Relaxed crystal structures

Cu2ZnI4 (I-4), relaxed in r2SCAN:
{"group": "I-4", "cell": {"a": 6.003, "c": 12.133}, "sites": [["Zn", "2a", 0, 0, 0], ["Cu", "2b", 0, 0, 0.5], ["Cu", "2c", 0, 0.5, 0.25], ["I", "8g", 0.254, 0.2488, 0.1274]]}

Zn3AsI3 (Amm2), relaxed in r2SCAN:
{"group": "Amm2", "cell": {"a": 4.22, "b": 8.438, "c": 12.177}, "sites": [["As", "2a", 0, 0, 0], ["Zn", "2b", 0.5, 0, 0.9066], ["Zn", "4d", 0, 0.2312, 0.113], ["I", "2a", 0, 0, 0.5026], ["I", "4e", 0.5, 0.2461, 0.2557]]}

Zn3AsI3 (Cmc21), relaxed in r2SCAN:
{"group": "Cmc2_1", "cell": {"a": 8.45, "b": 14.783, "c": 6.991}, "sites": [["As", "4a", 0, 0.0837, 0], ["Zn", "4a", 0, 0.0587, 0.3376], ["Zn", "8b", 0.231, 0.1595, 0.8885], ["I", "4a", 0, 0.5841, -0.0033], ["I", "8b", 0.2486, 0.3355, 0.9982]]}

ZnAl2Te4 (Pmn21), relaxed in PBEsol:
{"group": "Pmn2_1", "cell": {"a": 8.307, "b": 7.296, "c": 6.908}, "sites": [["Zn", "2a", 0, 0.8248, 0], ["Al", "4b", 0.2495, 0.34, -0.0011], ["Te", "4b", 0.2289, 0.3199, 0.3803], ["Te", "2a", 0, 0.1642, 0.8506], ["Te", "2a", 0, 0.8535, 0.3826]]}

ZnAl2Te4 (I-4), relaxed in PBEsol:
{"group": "I-4", "cell": {"a": 5.962, "c": 11.773}, "sites": [["Zn", "2a", 0, 0, 0], ["Al", "2b", 0, 0, 0.5], ["Al", "2c", 0, 0.5, 0.25], ["Te", "8g", 0.2682, 0.2334, 0.1342]]}
